Relaxed structures from a DFT study of the reaction PH2* → PH* + H* (decomposition of an adsorbed fragment; the group's H moves to a surface Si atom that is two bonds from its site, and its P atom bonds to a surface Ge atom that is two bonds from its site) at the two atoms of one dimer (Si-PH2 and Si-H) on otherwise clean Si(001)-2×1, with one Ge atom in the nearest like top site that isn't bonded to the site

They can include metastable forms and reference structures, such as a clean host or a free molecule. Learned potentials proposed many of the starting structures, and made any amorphous part.

A slab (GeH35PSi111), relaxed in r2SCAN+rVV10 with the first 64 atoms held:
148
Lattice="15.3748 0 0 0 15.3748 0 0 0 25" pbc="T T F"
H 1.922 0.789 6
H 5.766 0.789 6
H 9.609 0.789 6
H 13.453 0.789 6
H 1.922 3.055 6
H 5.766 3.055 6
H 9.609 3.055 6
H 13.453 3.055 6
H 1.922 4.633 6
H 5.766 4.633 6
H 9.609 4.633 6
H 13.453 4.633 6
H 1.922 6.899 6
H 5.766 6.899 6
H 9.609 6.899 6
H 13.453 6.899 6
H 1.922 8.476 6
H 5.766 8.476 6
H 9.609 8.476 6
H 13.453 8.476 6
H 1.922 10.742 6
H 5.766 10.742 6
H 9.609 10.742 6
H 13.453 10.742 6
H 1.922 12.32 6
H 5.766 12.32 6
H 9.609 12.32 6
H 13.453 12.32 6
H 1.922 14.586 6
H 5.766 14.586 6
H 9.609 14.586 6
H 13.453 14.586 6
Si 1.922 1.922 6.968
Si 5.766 1.922 6.968
Si 9.609 1.922 6.968
Si 13.453 1.922 6.968
Si 1.922 5.766 6.968
Si 5.766 5.766 6.968
Si 9.609 5.766 6.968
Si 13.453 5.766 6.968
Si 1.922 9.609 6.968
Si 5.766 9.609 6.968
Si 9.609 9.609 6.968
Si 13.453 9.609 6.968
Si 1.922 13.453 6.968
Si 5.766 13.453 6.968
Si 9.609 13.453 6.968
Si 13.453 13.453 6.968
Si 0 1.922 8.327
Si 3.844 1.922 8.327
Si 7.687 1.922 8.327
Si 11.531 1.922 8.327
Si 0 5.766 8.327
Si 3.844 5.766 8.327
Si 7.687 5.766 8.327
Si 11.531 5.766 8.327
Si 0 9.609 8.327
Si 3.844 9.609 8.327
Si 7.687 9.609 8.327
Si 11.531 9.609 8.327
Si 0 13.453 8.327
Si 3.844 13.453 8.327
Si 7.687 13.453 8.327
Si 11.531 13.453 8.327
Si 3.904 0.002 9.688
Si 7.67 0.004 9.697
Si 11.561 0.009 9.71
Si 15.341 0 9.692
Si 3.858 3.836 9.676
Si 7.635 3.841 9.674
Si 11.577 3.827 9.663
Si 15.322 3.84 9.677
Si 3.898 7.697 9.667
Si 7.669 7.692 9.673
Si 11.615 7.703 9.661
Si 15.366 7.691 9.682
Si 3.867 11.527 9.696
Si 7.629 11.526 9.697
Si 11.524 11.522 9.706
Si 15.306 11.531 9.684
Si 1.897 3.842 10.941
Si 9.613 3.8 10.896
Si 1.957 7.691 10.94
Si 9.658 7.729 10.89
Si 1.888 11.532 10.941
Si 1.943 15.373 10.94
Si 9.606 0.028 11.01
Si 9.561 11.498 11.004
Si 5.737 3.825 11.115
Si 13.444 3.83 11.131
Si 5.776 7.715 11.108
Si 13.49 7.695 11.13
Si 13.416 11.534 11.145
Si 5.794 0.001 11.155
Si 13.459 0.005 11.16
Si 5.747 11.518 11.166
Si 9.74 5.766 12.076
Si 1.909 1.92 12.267
Si 1.947 5.766 12.265
Si 1.916 9.611 12.27
Si 9.541 9.556 12.345
Si 9.585 13.448 12.299
Si 1.917 13.453 12.27
Si 9.579 1.971 12.354
Si 5.738 5.773 12.448
Si 13.5 5.764 12.51
Si 5.758 1.931 12.569
Si 13.426 1.928 12.574
Si 5.779 9.591 12.59
Si 13.452 9.609 12.551
Si 5.76 13.451 12.563
Si 13.437 13.45 12.567
Si 7.877 5.804 13.394
Si 11.455 5.763 13.687
Si 3.723 1.81 13.799
Si 11.389 1.9 13.846
Si 0.096 2.032 13.805
Si 0.129 5.66 13.79
Si 3.768 5.875 13.8
Si 3.732 9.499 13.803
Si 11.416 9.545 13.802
Si 0.104 9.717 13.811
Si 0.101 13.346 13.807
Si 7.776 13.341 13.835
Si 11.403 13.546 13.829
Si 3.73 13.559 13.809
Si 7.738 2.041 13.917
Si 7.771 9.565 13.941
Si 0.983 0.003 14.54
Si 2.864 3.849 14.529
Si 1 7.688 14.536
Si 2.854 11.527 14.546
Si 10.476 11.533 14.572
Si 8.667 15.371 14.592
Si 10.867 3.902 14.982
Ge 8.433 4.157 15.001
Si 8.375 7.442 14.961
Si 10.771 7.605 14.975
Si 10.885 0.021 15.22
Si 3.208 0.001 15.266
Si 0.641 3.85 15.255
Si 3.226 7.685 15.263
Si 0.628 11.533 15.266
Si 8.269 11.497 15.259
H 6.428 5.859 16.248
H 11.395 3.996 16.373
H 11.327 7.56 16.36
P 7.795 5.881 16.667

A slab (GeH35PSi111), relaxed in r2SCAN+rVV10 with the first 64 atoms held:
148
Lattice="15.3748 0 0 0 15.3748 0 0 0 25" pbc="T T F"
H 1.922 0.789 6
H 5.766 0.789 6
H 9.609 0.789 6
H 13.453 0.789 6
H 1.922 3.055 6
H 5.766 3.055 6
H 9.609 3.055 6
H 13.453 3.055 6
H 1.922 4.633 6
H 5.766 4.633 6
H 9.609 4.633 6
H 13.453 4.633 6
H 1.922 6.899 6
H 5.766 6.899 6
H 9.609 6.899 6
H 13.453 6.899 6
H 1.922 8.476 6
H 5.766 8.476 6
H 9.609 8.476 6
H 13.453 8.476 6
H 1.922 10.742 6
H 5.766 10.742 6
H 9.609 10.742 6
H 13.453 10.742 6
H 1.922 12.32 6
H 5.766 12.32 6
H 9.609 12.32 6
H 13.453 12.32 6
H 1.922 14.586 6
H 5.766 14.586 6
H 9.609 14.586 6
H 13.453 14.586 6
Si 1.922 1.922 6.968
Si 5.766 1.922 6.968
Si 9.609 1.922 6.968
Si 13.453 1.922 6.968
Si 1.922 5.766 6.968
Si 5.766 5.766 6.968
Si 9.609 5.766 6.968
Si 13.453 5.766 6.968
Si 1.922 9.609 6.968
Si 5.766 9.609 6.968
Si 9.609 9.609 6.968
Si 13.453 9.609 6.968
Si 1.922 13.453 6.968
Si 5.766 13.453 6.968
Si 9.609 13.453 6.968
Si 13.453 13.453 6.968
Si 0 1.922 8.327
Si 3.844 1.922 8.327
Si 7.687 1.922 8.327
Si 11.531 1.922 8.327
Si 0 5.766 8.327
Si 3.844 5.766 8.327
Si 7.687 5.766 8.327
Si 11.531 5.766 8.327
Si 0 9.609 8.327
Si 3.844 9.609 8.327
Si 7.687 9.609 8.327
Si 11.531 9.609 8.327
Si 0 13.453 8.327
Si 3.844 13.453 8.327
Si 7.687 13.453 8.327
Si 11.531 13.453 8.327
Si 3.912 -0.001 9.682
Si 7.682 0.004 9.696
Si 11.589 0.001 9.693
Si 15.357 -0.001 9.688
Si 3.861 3.84 9.676
Si 7.639 3.847 9.689
Si 11.551 3.847 9.686
Si 15.325 3.838 9.669
Si 3.898 7.688 9.673
Si 7.661 7.688 9.678
Si 11.582 7.689 9.687
Si 15.354 7.687 9.678
Si 3.851 11.537 9.676
Si 7.64 11.524 9.696
Si 11.534 11.523 9.702
Si 15.314 11.536 9.671
Si 1.897 3.838 10.935
Si 1.946 7.688 10.934
Si 9.616 7.701 10.949
Si 1.887 11.537 10.936
Si 1.957 15.372 10.938
Si 9.643 0 10.977
Si 9.593 3.858 10.969
Si 9.576 11.504 11.007
Si 5.735 3.828 11.123
Si 13.445 3.821 11.113
Si 5.781 7.695 11.122
Si 13.479 7.693 11.129
Si 5.726 11.556 11.116
Si 13.437 11.551 11.121
Si 5.797 15.372 11.142
Si 13.48 15.364 11.147
Si 1.929 1.92 12.264
Si 9.609 1.945 12.306
Si 1.925 5.763 12.254
Si 9.598 5.804 12.285
Si 1.916 9.611 12.256
Si 9.624 13.449 12.302
Si 1.922 13.454 12.272
Si 9.61 9.548 12.358
Si 5.771 1.918 12.55
Si 13.467 1.917 12.544
Si 13.497 5.742 12.494
Si 5.742 5.756 12.5
Si 5.733 9.638 12.497
Si 13.471 9.633 12.51
Si 13.435 13.448 12.566
Si 5.777 13.456 12.555
Si 11.478 5.757 13.729
Si 3.744 1.813 13.801
Si 11.459 1.795 13.829
Si 0.118 2.025 13.799
Si 7.786 2.018 13.825
Si 0.12 5.649 13.794
Si 7.746 5.645 13.766
Si 3.738 5.871 13.784
Si 3.731 9.515 13.779
Si 11.473 9.638 13.786
Si 0.105 9.724 13.791
Si 7.705 9.81 13.802
Si 0.1 13.343 13.802
Si 7.796 13.329 13.825
Si 11.403 13.469 13.816
Si 3.744 13.564 13.802
Si 2.86 3.842 14.532
Si 0.992 7.691 14.517
Si 2.85 11.54 14.533
Si 0.993 15.367 14.536
Si 8.68 15.359 14.53
Si 10.539 3.783 14.57
Si 8.125 7.729 14.684
Si 10.761 11.533 15.015
Si 11.418 7.678 15.087
Si 3.222 7.693 15.235
Si 10.903 15.333 15.215
Si 3.218 0.001 15.261
Si 0.635 3.84 15.263
Si 0.626 11.53 15.26
Si 8.334 11.541 15.296
Ge 8.247 3.861 15.402
H 12.58 7.614 16.026
P 9.544 7.663 16.394
H 11.397 11.506 16.367
H 9.532 9.075 16.61

A slab (GeH35PSi111), relaxed in r2SCAN+rVV10 with the first 64 atoms held:
148
Lattice="15.3748 0 0 0 15.3748 0 0 0 25" pbc="T T F"
H 1.922 0.789 6
H 5.766 0.789 6
H 9.609 0.789 6
H 13.453 0.789 6
H 1.922 3.055 6
H 5.766 3.055 6
H 9.609 3.055 6
H 13.453 3.055 6
H 1.922 4.633 6
H 5.766 4.633 6
H 9.609 4.633 6
H 13.453 4.633 6
H 1.922 6.899 6
H 5.766 6.899 6
H 9.609 6.899 6
H 13.453 6.899 6
H 1.922 8.476 6
H 5.766 8.476 6
H 9.609 8.476 6
H 13.453 8.476 6
H 1.922 10.742 6
H 5.766 10.742 6
H 9.609 10.742 6
H 13.453 10.742 6
H 1.922 12.32 6
H 5.766 12.32 6
H 9.609 12.32 6
H 13.453 12.32 6
H 1.922 14.586 6
H 5.766 14.586 6
H 9.609 14.586 6
H 13.453 14.586 6
Si 1.922 1.922 6.968
Si 5.766 1.922 6.968
Si 9.609 1.922 6.968
Si 13.453 1.922 6.968
Si 1.922 5.766 6.968
Si 5.766 5.766 6.968
Si 9.609 5.766 6.968
Si 13.453 5.766 6.968
Si 1.922 9.609 6.968
Si 5.766 9.609 6.968
Si 9.609 9.609 6.968
Si 13.453 9.609 6.968
Si 1.922 13.453 6.968
Si 5.766 13.453 6.968
Si 9.609 13.453 6.968
Si 13.453 13.453 6.968
Si 0 1.922 8.327
Si 3.844 1.922 8.327
Si 7.687 1.922 8.327
Si 11.531 1.922 8.327
Si 0 5.766 8.327
Si 3.844 5.766 8.327
Si 7.687 5.766 8.327
Si 11.531 5.766 8.327
Si 0 9.609 8.327
Si 3.844 9.609 8.327
Si 7.687 9.609 8.327
Si 11.531 9.609 8.327
Si 0 13.453 8.327
Si 3.844 13.453 8.327
Si 7.687 13.453 8.327
Si 11.531 13.453 8.327
Si 3.905 0.002 9.689
Si 7.669 0.004 9.698
Si 11.56 0.01 9.71
Si 15.342 0.001 9.691
Si 3.857 3.836 9.675
Si 7.635 3.842 9.675
Si 11.576 3.828 9.664
Si 15.323 3.84 9.677
Si 3.898 7.698 9.667
Si 7.669 7.692 9.675
Si 11.614 7.702 9.662
Si 15.368 7.691 9.682
Si 3.868 11.527 9.697
Si 7.629 11.526 9.699
Si 11.522 11.522 9.706
Si 15.306 11.532 9.682
Si 1.943 0 10.939
Si 1.898 3.844 10.942
Si 9.613 3.8 10.899
Si 1.958 7.69 10.942
Si 9.658 7.727 10.894
Si 1.887 11.533 10.939
Si 9.605 0.028 11.011
Si 9.56 11.496 11.007
Si 5.735 3.823 11.114
Si 13.444 3.83 11.129
Si 5.774 7.717 11.109
Si 13.491 7.695 11.127
Si 13.416 11.535 11.142
Si 5.794 0 11.158
Si 13.46 0.006 11.157
Si 5.748 11.518 11.169
Si 9.743 5.765 12.085
Si 1.911 1.921 12.266
Si 1.951 5.767 12.268
Si 1.915 9.613 12.268
Si 9.542 9.554 12.349
Si 9.583 13.447 12.301
Si 1.91 13.454 12.267
Si 9.579 1.97 12.357
Si 5.733 5.773 12.445
Si 13.506 5.764 12.507
Si 13.455 9.609 12.544
Si 5.758 1.931 12.57
Si 13.429 1.928 12.572
Si 5.778 9.592 12.594
Si 5.759 13.45 12.569
Si 13.436 13.452 12.562
Si 7.871 5.802 13.389
Si 11.463 5.763 13.69
Si 3.723 1.812 13.8
Si 11.393 1.895 13.845
Si 0.097 2.035 13.804
Si 0.132 5.659 13.79
Si 3.77 5.876 13.807
Si 3.728 9.501 13.804
Si 11.425 9.544 13.799
Si 0.102 9.718 13.807
Si 0.096 13.348 13.806
Si 7.777 13.338 13.842
Si 11.406 13.548 13.826
Si 3.722 13.56 13.805
Si 7.737 2.043 13.919
Si 7.771 9.558 13.946
Si 0.981 0.004 14.538
Si 2.866 3.85 14.534
Si 1 7.69 14.532
Si 2.839 11.529 14.539
Si 10.494 11.533 14.571
Si 8.668 15.371 14.592
Si 10.883 3.898 14.98
Ge 8.449 4.155 15.002
Si 8.387 7.437 14.963
Si 10.783 7.606 14.977
Si 10.886 0.019 15.223
Si 3.205 0.001 15.265
Si 0.641 3.85 15.258
Si 3.222 7.688 15.263
Si 0.615 11.533 15.266
Si 8.291 11.491 15.257
H 11.401 3.99 16.377
H 11.329 7.568 16.365
P 7.552 5.861 16.488
H 8.511 5.899 17.541

A slab (GeH35PSi111), relaxed in r2SCAN+rVV10 with the first 64 atoms held:
148
Lattice="15.3748 0 0 0 15.3748 0 0 0 25" pbc="T T F"
H 1.922 0.789 6
H 5.766 0.789 6
H 9.609 0.789 6
H 13.453 0.789 6
H 1.922 3.055 6
H 5.766 3.055 6
H 9.609 3.055 6
H 13.453 3.055 6
H 1.922 4.633 6
H 5.766 4.633 6
H 9.609 4.633 6
H 13.453 4.633 6
H 1.922 6.899 6
H 5.766 6.899 6
H 9.609 6.899 6
H 13.453 6.899 6
H 1.922 8.476 6
H 5.766 8.476 6
H 9.609 8.476 6
H 13.453 8.476 6
H 1.922 10.742 6
H 5.766 10.742 6
H 9.609 10.742 6
H 13.453 10.742 6
H 1.922 12.32 6
H 5.766 12.32 6
H 9.609 12.32 6
H 13.453 12.32 6
H 1.922 14.586 6
H 5.766 14.586 6
H 9.609 14.586 6
H 13.453 14.586 6
Si 1.922 1.922 6.968
Si 5.766 1.922 6.968
Si 9.609 1.922 6.968
Si 13.453 1.922 6.968
Si 1.922 5.766 6.968
Si 5.766 5.766 6.968
Si 9.609 5.766 6.968
Si 13.453 5.766 6.968
Si 1.922 9.609 6.968
Si 5.766 9.609 6.968
Si 9.609 9.609 6.968
Si 13.453 9.609 6.968
Si 1.922 13.453 6.968
Si 5.766 13.453 6.968
Si 9.609 13.453 6.968
Si 13.453 13.453 6.968
Si 0 1.922 8.327
Si 3.844 1.922 8.327
Si 7.687 1.922 8.327
Si 11.531 1.922 8.327
Si 0 5.766 8.327
Si 3.844 5.766 8.327
Si 7.687 5.766 8.327
Si 11.531 5.766 8.327
Si 0 9.609 8.327
Si 3.844 9.609 8.327
Si 7.687 9.609 8.327
Si 11.531 9.609 8.327
Si 0 13.453 8.327
Si 3.844 13.453 8.327
Si 7.687 13.453 8.327
Si 11.531 13.453 8.327
Si 3.904 0.002 9.689
Si 7.67 0.004 9.698
Si 11.561 0.009 9.71
Si 15.341 0.001 9.692
Si 3.858 3.836 9.676
Si 7.635 3.841 9.675
Si 11.577 3.827 9.664
Si 15.322 3.84 9.677
Si 3.898 7.697 9.668
Si 7.669 7.692 9.674
Si 11.614 7.703 9.661
Si 15.366 7.691 9.682
Si 3.867 11.527 9.696
Si 7.63 11.526 9.698
Si 11.524 11.522 9.706
Si 15.306 11.531 9.684
Si 1.897 3.843 10.941
Si 9.613 3.8 10.896
Si 1.957 7.691 10.941
Si 9.658 7.729 10.891
Si 1.887 11.532 10.94
Si 1.943 15.373 10.94
Si 9.606 0.028 11.01
Si 9.561 11.498 11.005
Si 5.737 3.825 11.115
Si 13.444 3.83 11.131
Si 5.776 7.715 11.11
Si 13.49 7.695 11.129
Si 13.416 11.534 11.145
Si 5.794 0.001 11.156
Si 13.459 0.005 11.159
Si 5.747 11.518 11.167
Si 9.74 5.765 12.077
Si 1.91 1.92 12.267
Si 1.948 5.766 12.266
Si 1.916 9.612 12.269
Si 9.542 9.555 12.346
Si 9.584 13.448 12.3
Si 1.915 13.453 12.269
Si 9.579 1.971 12.355
Si 5.738 5.773 12.45
Si 13.5 5.764 12.51
Si 13.453 9.608 12.549
Si 5.758 1.931 12.57
Si 13.426 1.928 12.574
Si 5.779 9.592 12.592
Si 5.759 13.45 12.565
Si 13.436 13.451 12.565
Si 7.878 5.804 13.395
Si 11.456 5.762 13.687
Si 3.723 1.811 13.8
Si 11.389 1.899 13.846
Si 0.096 2.033 13.804
Si 0.129 5.659 13.79
Si 3.767 5.875 13.802
Si 3.73 9.501 13.804
Si 11.419 9.544 13.801
Si 0.103 9.718 13.809
Si 0.099 13.346 13.805
Si 7.776 13.341 13.838
Si 11.404 13.547 13.827
Si 3.727 13.559 13.809
Si 7.739 2.041 13.917
Si 7.773 9.563 13.944
Si 0.983 0.003 14.537
Si 2.864 3.849 14.53
Si 0.999 7.689 14.536
Si 2.848 11.528 14.547
Si 10.485 11.533 14.57
Si 8.667 15.371 14.594
Si 10.868 3.901 14.982
Ge 8.434 4.156 15.002
Si 8.378 7.44 14.962
Si 10.774 7.605 14.976
Si 10.885 0.021 15.221
Si 3.206 0 15.266
Si 0.64 3.85 15.256
Si 3.224 7.686 15.263
Si 0.622 11.533 15.266
Si 8.28 11.496 15.256
H 6.431 5.859 16.251
H 11.397 3.996 16.373
H 11.329 7.561 16.36
P 7.798 5.88 16.668

A slab (GeH35PSi111), relaxed in r2SCAN+rVV10 with the first 64 atoms held:
148
Lattice="15.3748 0 0 0 15.3748 0 0 0 25" pbc="T T F"
H 1.922 0.789 6
H 5.766 0.789 6
H 9.609 0.789 6
H 13.453 0.789 6
H 1.922 3.055 6
H 5.766 3.055 6
H 9.609 3.055 6
H 13.453 3.055 6
H 1.922 4.633 6
H 5.766 4.633 6
H 9.609 4.633 6
H 13.453 4.633 6
H 1.922 6.899 6
H 5.766 6.899 6
H 9.609 6.899 6
H 13.453 6.899 6
H 1.922 8.476 6
H 5.766 8.476 6
H 9.609 8.476 6
H 13.453 8.476 6
H 1.922 10.742 6
H 5.766 10.742 6
H 9.609 10.742 6
H 13.453 10.742 6
H 1.922 12.32 6
H 5.766 12.32 6
H 9.609 12.32 6
H 13.453 12.32 6
H 1.922 14.586 6
H 5.766 14.586 6
H 9.609 14.586 6
H 13.453 14.586 6
Si 1.922 1.922 6.968
Si 5.766 1.922 6.968
Si 9.609 1.922 6.968
Si 13.453 1.922 6.968
Si 1.922 5.766 6.968
Si 5.766 5.766 6.968
Si 9.609 5.766 6.968
Si 13.453 5.766 6.968
Si 1.922 9.609 6.968
Si 5.766 9.609 6.968
Si 9.609 9.609 6.968
Si 13.453 9.609 6.968
Si 1.922 13.453 6.968
Si 5.766 13.453 6.968
Si 9.609 13.453 6.968
Si 13.453 13.453 6.968
Si 0 1.922 8.327
Si 3.844 1.922 8.327
Si 7.687 1.922 8.327
Si 11.531 1.922 8.327
Si 0 5.766 8.327
Si 3.844 5.766 8.327
Si 7.687 5.766 8.327
Si 11.531 5.766 8.327
Si 0 9.609 8.327
Si 3.844 9.609 8.327
Si 7.687 9.609 8.327
Si 11.531 9.609 8.327
Si 0 13.453 8.327
Si 3.844 13.453 8.327
Si 7.687 13.453 8.327
Si 11.531 13.453 8.327
Si 7.671 -0.001 9.701
Si 15.341 -0.001 9.692
Si 3.869 3.848 9.698
Si 7.627 3.849 9.698
Si 15.307 3.844 9.682
Si 11.522 3.853 9.706
Si 3.898 7.678 9.667
Si 7.668 7.681 9.676
Si 11.612 7.671 9.663
Si 15.366 7.685 9.681
Si 3.857 11.539 9.674
Si 7.634 11.534 9.673
Si 11.581 11.549 9.66
Si 15.323 11.535 9.676
Si 3.905 15.372 9.689
Si 11.557 15.366 9.713
Si 1.943 0.001 10.939
Si 1.888 3.843 10.94
Si 9.657 7.639 10.898
Si 1.957 7.686 10.94
Si 1.898 11.533 10.941
Si 9.616 11.578 10.887
Si 9.557 3.876 11.005
Si 9.605 15.356 11.023
Si 13.417 3.841 11.14
Si 5.774 7.659 11.109
Si 13.49 7.683 11.128
Si 13.445 11.545 11.129
Si 5.734 11.551 11.112
Si 5.748 3.855 11.171
Si 5.794 15.37 11.158
Si 13.458 15.367 11.159
Si 9.747 9.612 12.066
Si 1.913 1.922 12.268
Si 9.576 1.94 12.319
Si 1.914 5.764 12.267
Si 1.948 9.609 12.267
Si 1.911 13.455 12.266
Si 9.53 5.811 12.355
Si 5.737 9.603 12.444
Si 9.58 13.402 12.352
Si 13.455 5.767 12.542
Si 13.501 9.614 12.51
Si 5.761 1.919 12.565
Si 13.44 1.924 12.558
Si 5.78 5.786 12.594
Si 5.763 13.438 12.574
Si 13.426 13.444 12.576
Si 7.882 9.599 13.378
Si 11.454 9.613 13.683
Si 3.726 1.814 13.805
Si 11.418 1.838 13.831
Si 0.098 2.026 13.805
Si 0.102 5.656 13.807
Si 11.423 5.818 13.794
Si 3.729 5.875 13.8
Si 3.769 9.501 13.802
Si 0.129 9.715 13.791
Si 0.097 13.34 13.805
Si 11.386 13.467 13.844
Si 3.725 13.564 13.798
Si 7.765 2.026 13.855
Si 7.743 13.297 13.926
Si 7.763 5.817 13.955
Si 2.846 3.846 14.54
Si 0.997 7.685 14.535
Si 2.864 11.526 14.529
Si 0.982 15.37 14.539
Si 10.495 3.838 14.595
Si 8.658 15.362 14.583
Si 8.38 7.958 14.941
Si 10.773 7.764 14.963
Si 8.432 11.206 14.957
Si 10.821 11.468 14.975
Si 10.877 15.353 15.206
Si 3.206 0 15.265
Si 0.621 3.84 15.263
Si 3.223 7.688 15.261
Si 0.641 11.523 15.257
Ge 8.225 3.876 15.428
H 6.452 9.6 16.219
H 11.325 7.807 16.348
H 11.341 11.372 16.371
P 7.826 9.588 16.614

A slab (GeH35PSi111), relaxed in r2SCAN+rVV10 with the first 64 atoms held:
148
Lattice="15.3748 0 0 0 15.3748 0 0 0 25" pbc="T T F"
H 1.922 0.789 6
H 5.766 0.789 6
H 9.609 0.789 6
H 13.453 0.789 6
H 1.922 3.055 6
H 5.766 3.055 6
H 9.609 3.055 6
H 13.453 3.055 6
H 1.922 4.633 6
H 5.766 4.633 6
H 9.609 4.633 6
H 13.453 4.633 6
H 1.922 6.899 6
H 5.766 6.899 6
H 9.609 6.899 6
H 13.453 6.899 6
H 1.922 8.476 6
H 5.766 8.476 6
H 9.609 8.476 6
H 13.453 8.476 6
H 1.922 10.742 6
H 5.766 10.742 6
H 9.609 10.742 6
H 13.453 10.742 6
H 1.922 12.32 6
H 5.766 12.32 6
H 9.609 12.32 6
H 13.453 12.32 6
H 1.922 14.586 6
H 5.766 14.586 6
H 9.609 14.586 6
H 13.453 14.586 6
Si 1.922 1.922 6.968
Si 5.766 1.922 6.968
Si 9.609 1.922 6.968
Si 13.453 1.922 6.968
Si 1.922 5.766 6.968
Si 5.766 5.766 6.968
Si 9.609 5.766 6.968
Si 13.453 5.766 6.968
Si 1.922 9.609 6.968
Si 5.766 9.609 6.968
Si 9.609 9.609 6.968
Si 13.453 9.609 6.968
Si 1.922 13.453 6.968
Si 5.766 13.453 6.968
Si 9.609 13.453 6.968
Si 13.453 13.453 6.968
Si 0 1.922 8.327
Si 3.844 1.922 8.327
Si 7.687 1.922 8.327
Si 11.531 1.922 8.327
Si 0 5.766 8.327
Si 3.844 5.766 8.327
Si 7.687 5.766 8.327
Si 11.531 5.766 8.327
Si 0 9.609 8.327
Si 3.844 9.609 8.327
Si 7.687 9.609 8.327
Si 11.531 9.609 8.327
Si 0 13.453 8.327
Si 3.844 13.453 8.327
Si 7.687 13.453 8.327
Si 11.531 13.453 8.327
Si 7.671 -0.001 9.701
Si 15.342 -0.001 9.692
Si 3.869 3.848 9.697
Si 7.627 3.849 9.698
Si 15.308 3.843 9.681
Si 11.522 3.853 9.707
Si 3.896 7.678 9.666
Si 7.669 7.682 9.676
Si 11.611 7.671 9.665
Si 15.367 7.685 9.681
Si 3.856 11.54 9.673
Si 7.635 11.533 9.674
Si 11.58 11.548 9.661
Si 15.324 11.535 9.676
Si 3.906 15.372 9.689
Si 11.558 15.366 9.713
Si 1.943 0 10.939
Si 1.888 3.842 10.939
Si 9.656 7.641 10.901
Si 1.957 7.685 10.942
Si 1.898 11.531 10.942
Si 9.616 11.577 10.891
Si 9.557 3.879 11.006
Si 9.605 15.356 11.023
Si 13.418 3.84 11.139
Si 5.772 7.658 11.106
Si 13.491 7.682 11.128
Si 13.446 11.545 11.128
Si 5.732 11.552 11.11
Si 5.748 3.856 11.171
Si 5.794 15.37 11.158
Si 13.46 15.367 11.157
Si 9.75 9.613 12.077
Si 1.913 1.921 12.267
Si 9.576 1.941 12.318
Si 1.915 5.763 12.267
Si 1.952 9.608 12.268
Si 1.913 13.454 12.266
Si 9.529 5.813 12.358
Si 5.73 9.604 12.438
Si 9.581 13.404 12.354
Si 13.457 5.764 12.54
Si 13.507 9.614 12.508
Si 5.761 1.919 12.565
Si 13.441 1.923 12.558
Si 5.779 5.786 12.592
Si 5.763 13.438 12.573
Si 13.43 13.445 12.574
Si 7.873 9.6 13.373
Si 11.462 9.613 13.687
Si 3.726 1.815 13.804
Si 11.418 1.837 13.83
Si 0.099 2.025 13.805
Si 0.103 5.654 13.807
Si 11.427 5.814 13.794
Si 3.729 5.875 13.801
Si 3.772 9.501 13.807
Si 0.133 9.715 13.79
Si 0.099 13.338 13.805
Si 11.392 13.473 13.843
Si 3.726 13.563 13.799
Si 7.766 2.024 13.854
Si 7.742 13.294 13.928
Si 7.759 5.821 13.957
Si 2.846 3.846 14.54
Si 1 7.683 14.531
Si 2.868 11.526 14.534
Si 0.983 15.368 14.538
Si 10.496 3.837 14.596
Si 8.659 15.359 14.58
Si 8.391 7.957 14.941
Si 10.784 7.762 14.964
Si 8.45 11.207 14.958
Si 10.838 11.473 14.974
Si 10.879 15.355 15.209
Si 3.207 0 15.264
Si 0.621 3.839 15.264
Si 3.223 7.688 15.261
Si 0.643 11.522 15.259
Ge 8.225 3.877 15.425
H 11.328 7.802 16.353
P 7.559 9.599 16.401
H 11.348 11.381 16.374
H 8.416 9.59 17.539
